Relaxed structures: Pb(111) on MoN(10−10) (δ-MoN structure)

The metal film is strained to fit the substrate, and the learned potential PET-MAD placed it. DFT then relaxed the substrate's upper half and the film's two nearest planes, with the rest of the film rigid.

The strained film alone (40 Pb atoms), relaxed in r2SCAN+rVV10:
40
Lattice="-5.7234 0 0 0 -16.8895 0 0 0 31.2439" pbc="T T F"
Pb -2.817 -13.949 16.332
Pb -2.832 -10.578 16.333
Pb -2.853 -7.211 16.302
Pb -2.856 -3.826 16.342
Pb -2.828 -0.44 16.332
Pb -5.673 -12.236 16.891
Pb -5.711 -5.48 16.889
Pb -5.692 -2.109 16.929
Pb -5.67 -15.615 16.975
Pb -5.695 -8.858 16.969
Pb -2.721 -15.609 19.217
Pb -2.718 -12.233 19.224
Pb -2.715 -8.852 19.195
Pb -2.708 -5.478 19.23
Pb -2.715 -2.101 19.208
Pb -5.566 -13.918 19.876
Pb -5.57 -10.548 19.856
Pb -5.561 -7.169 19.902
Pb -5.563 -3.794 19.851
Pb -5.565 -0.414 19.879
Pb -4.624 -15.636 22.767
Pb -1.762 -13.947 22.767
Pb -4.624 -12.258 22.767
Pb -1.762 -10.569 22.767
Pb -4.624 -8.88 22.767
Pb -1.762 -7.191 22.767
Pb -4.624 -5.502 22.767
Pb -1.762 -3.813 22.767
Pb -4.624 -2.124 22.767
Pb -1.762 -0.435 22.767
Pb -0.808 -15.636 25.628
Pb -3.67 -13.947 25.628
Pb -0.808 -12.258 25.628
Pb -3.67 -10.569 25.628
Pb -0.808 -8.88 25.628
Pb -3.67 -7.191 25.628
Pb -0.808 -5.502 25.628
Pb -3.67 -3.813 25.628
Pb -0.808 -2.124 25.628
Pb -3.67 -0.435 25.628

The substrate's slab alone (48 Mo and 48 N atoms), relaxed in r2SCAN+rVV10:
96
Lattice="-5.7234 0 0 0 -16.8895 0 0 0 31.2439" pbc="T T F"
N -1.424 -12.694 5.5
N -1.424 -7.064 5.5
N -1.424 -1.434 5.5
N -1.422 -15.506 5.603
N -4.287 -12.704 5.59
N -1.422 -9.876 5.603
N -4.287 -7.074 5.59
N -1.422 -4.247 5.603
N -4.287 -1.444 5.59
Mo -2.812 -14.065 6.243
Mo -2.816 -11.312 6.24
Mo -0.028 -11.317 6.238
Mo -2.812 -8.435 6.243
Mo -2.816 -5.682 6.24
Mo -0.028 -5.687 6.238
Mo -2.812 -2.805 6.243
Mo -2.816 -0.052 6.24
Mo -0.028 -0.058 6.238
Mo -0.038 -14.067 6.262
Mo -0.038 -8.437 6.262
Mo -0.038 -2.807 6.262
N -4.288 -15.499 6.772
N -4.288 -9.869 6.772
N -4.288 -4.239 6.772
N -2.849 -12.728 7.829
N -0.004 -12.642 7.83
N -2.849 -7.098 7.829
N -0.004 -7.012 7.83
N -2.849 -1.468 7.829
N -0.004 -1.382 7.83
Mo -4.236 -16.881 8.526
Mo -4.334 -14.107 8.55
Mo -4.236 -11.251 8.526
Mo -4.334 -8.477 8.55
Mo -4.236 -5.621 8.526
Mo -4.334 -2.847 8.55
Mo -1.493 -16.869 8.553
Mo -1.375 -14.097 8.59
Mo -1.493 -11.239 8.553
Mo -1.375 -8.467 8.59
Mo -1.493 -5.609 8.553
Mo -1.375 -2.837 8.59
N 0 -15.614 9.42
N -2.862 -15.436 9.421
N 0 -9.984 9.42
N -2.862 -9.806 9.421
N 0 -4.354 9.42
N -2.862 -4.176 9.421
N -4.285 -12.657 10.232
N -4.285 -7.027 10.232
N -4.285 -1.398 10.232
N -1.431 -12.653 10.268
N -1.431 -7.023 10.268
N -1.431 -1.393 10.268
Mo -5.707 -14.086 11.071
Mo -2.871 -14.057 11.129
Mo -5.713 -11.316 11.134
Mo -5.707 -8.456 11.071
Mo -2.871 -8.428 11.129
Mo -5.713 -5.686 11.134
Mo -5.707 -2.826 11.071
Mo -2.871 -2.798 11.129
Mo -5.713 -0.057 11.134
Mo -2.869 -11.289 11.152
Mo -2.869 -5.659 11.152
Mo -2.869 -0.029 11.152
N -4.3 -15.484 11.844
N -1.423 -15.484 11.837
N -4.3 -9.854 11.844
N -1.423 -9.854 11.837
N -4.3 -4.224 11.844
N -1.423 -4.224 11.837
N -2.861 -12.654 12.909
N -2.861 -7.024 12.909
N -2.861 -1.394 12.909
Mo -4.338 -16.846 13.436
Mo -1.387 -16.842 13.434
Mo -4.332 -14.093 13.42
Mo -1.392 -14.099 13.409
Mo -4.338 -11.216 13.436
Mo -1.387 -11.212 13.434
Mo -4.332 -8.463 13.42
Mo -1.392 -8.469 13.409
Mo -4.338 -5.587 13.436
Mo -1.387 -5.582 13.434
Mo -4.332 -2.833 13.42
Mo -1.392 -2.839 13.409
N -2.859 -15.441 14.081
N -0.002 -12.661 14.062
N -2.859 -9.811 14.081
N -0.002 -7.031 14.062
N -2.859 -4.181 14.081
N -0.002 -1.401 14.062
N -0.002 -15.471 14.173
N -0.002 -9.841 14.173
N -0.002 -4.211 14.173

The strained film alone (40 Pb atoms), relaxed in r2SCAN+rVV10:
40
Lattice="-5.7234 0 0 0 -16.8895 0 0 0 31.2439" pbc="T T F"
Pb -0.712 -15.591 16.099
Pb -3.573 -13.902 16.099
Pb -0.712 -12.213 16.099
Pb -3.573 -10.524 16.099
Pb -0.712 -8.835 16.099
Pb -3.573 -7.146 16.099
Pb -0.712 -5.457 16.099
Pb -3.573 -3.768 16.099
Pb -0.712 -2.079 16.099
Pb -3.573 -0.39 16.099
Pb -2.63 -15.581 18.901
Pb -5.492 -13.892 18.901
Pb -2.63 -12.203 18.901
Pb -5.492 -10.514 18.901
Pb -2.63 -8.825 18.901
Pb -5.492 -7.136 18.901
Pb -2.63 -5.447 18.901
Pb -5.492 -3.758 18.901
Pb -2.63 -2.069 18.901
Pb -5.492 -0.38 18.901
Pb -4.577 -15.584 22.058
Pb -1.715 -13.895 22.058
Pb -4.577 -12.206 22.058
Pb -1.715 -10.517 22.058
Pb -4.577 -8.828 22.058
Pb -1.715 -7.139 22.058
Pb -4.577 -5.45 22.058
Pb -1.715 -3.761 22.058
Pb -4.577 -2.072 22.058
Pb -1.715 -0.383 22.058
Pb -0.761 -15.584 24.918
Pb -3.623 -13.895 24.918
Pb -0.761 -12.206 24.918
Pb -3.623 -10.517 24.918
Pb -0.761 -8.828 24.918
Pb -3.623 -7.139 24.918
Pb -0.761 -5.45 24.918
Pb -3.623 -3.761 24.918
Pb -0.761 -2.072 24.918
Pb -3.623 -0.383 24.918
